Relaxed crystal structures

La2Zn3Al6 (P-62m), relaxed in r2SCAN:
{"group": "P-62m", "cell": {"a": 7.778, "c": 4.228}, "sites": [["La", "2c", "1/3", "2/3", 0], ["Zn", "3g", 0.3687, 0, 0.5], ["Al", "3f", 0.1932, 0, 0], ["Al", "3g", 0.6973, 0, 0.5]]}

NiZnAl4 (I41/amd), relaxed in r2SCAN:
{"group": "I4_1/amd", "origin": 2, "cell": {"a": 5.803, "c": 11.386}, "sites": [["Ni", "4a", 0, 0.75, 0.125], ["Zn", "4b", 0, 0.25, 0.375], ["Al", "16f", 0.2317, 0, 0]]}

NiZnAl4 (I4/mcm), relaxed in r2SCAN:
{"group": "I4/mcm", "cell": {"a": 6.068, "c": 9.783}, "sites": [["Ni", "4a", 0, 0, 0.25], ["Zn", "4c", 0, 0, 0], ["Al", "16l", 0.3423, 0.8423, 0.1426]]}

Sr2ZnAl3 (Cm), relaxed in r2SCAN:
{"group": "Cm", "cell": {"a": 11.14, "b": 4.71, "c": 7.876, "beta": 134.35}, "sites": [["Sr", "2a", 0, 0, 0], ["Sr", "2a", 0.1054, 0, 0.6087], ["Zn", "2a", 0.3871, 0, 0.5709], ["Al", "2a", 0.3923, 0, 0.2126], ["Al", "2a", 0.712, 0, 0.0288], ["Al", "2a", 0.7173, 0, 0.3986]]}

Sr2ZnAl3 (Cm), relaxed in PBEsol:
{"group": "Cm", "cell": {"a": 10.994, "b": 4.685, "c": 7.778, "beta": 134.39}, "sites": [["Sr", "2a", 0, 0, 0], ["Sr", "2a", 0.1072, 0, 0.6093], ["Zn", "2a", 0.3883, 0, 0.5714], ["Al", "2a", 0.3922, 0, 0.213], ["Al", "2a", 0.7104, 0, 0.0248], ["Al", "2a", 0.7188, 0, 0.3991]]}

Li3ZnAl2 (P21/m), relaxed in r2SCAN:
{"group": "P2_1/m", "cell": {"a": 6.308, "b": 4.35, "c": 6.715, "beta": 101.92}, "sites": [["Li", "2e", 0.0528, 0.25, 0.1773], ["Li", "2e", 0.1966, 0.25, 0.8359], ["Li", "2e", 0.3841, 0.25, 0.5035], ["Zn", "2e", 0.7055, 0.25, 0.8313], ["Al", "2e", 0.5407, 0.25, 0.1556], ["Al", "2e", 0.8718, 0.25, 0.5077]]}

Li3ZnAl2 (I41/amd), relaxed in r2SCAN:
{"group": "I4_1/amd", "origin": 1, "cell": {"a": 4.4, "c": 18.718}, "sites": [["Zn", "4a", 0, 0, 0], ["Al", "8e", 0, 0, 0.3324], ["Li", "4b", 0, 0, 0.5], ["Li", "8e", 0, 0, 0.1696]]}

HfZnAl2 (P4/mmm), relaxed in r2SCAN:
{"group": "P4/mmm", "cell": {"a": 4.041, "c": 3.997}, "sites": [["Hf", "1a", 0, 0, 0], ["Zn", "1c", 0.5, 0.5, 0], ["Al", "2e", 0, 0.5, 0.5]]}

Ca2Zn3Al6 (P-62m), relaxed in r2SCAN:
{"group": "P-62m", "cell": {"a": 7.712, "c": 4.18}, "sites": [["Ca", "2c", "1/3", "2/3", 0], ["Zn", "3g", 0.375, 0, 0.5], ["Al", "3f", 0.1955, 0, 0], ["Al", "3g", 0.7041, 0, 0.5]]}
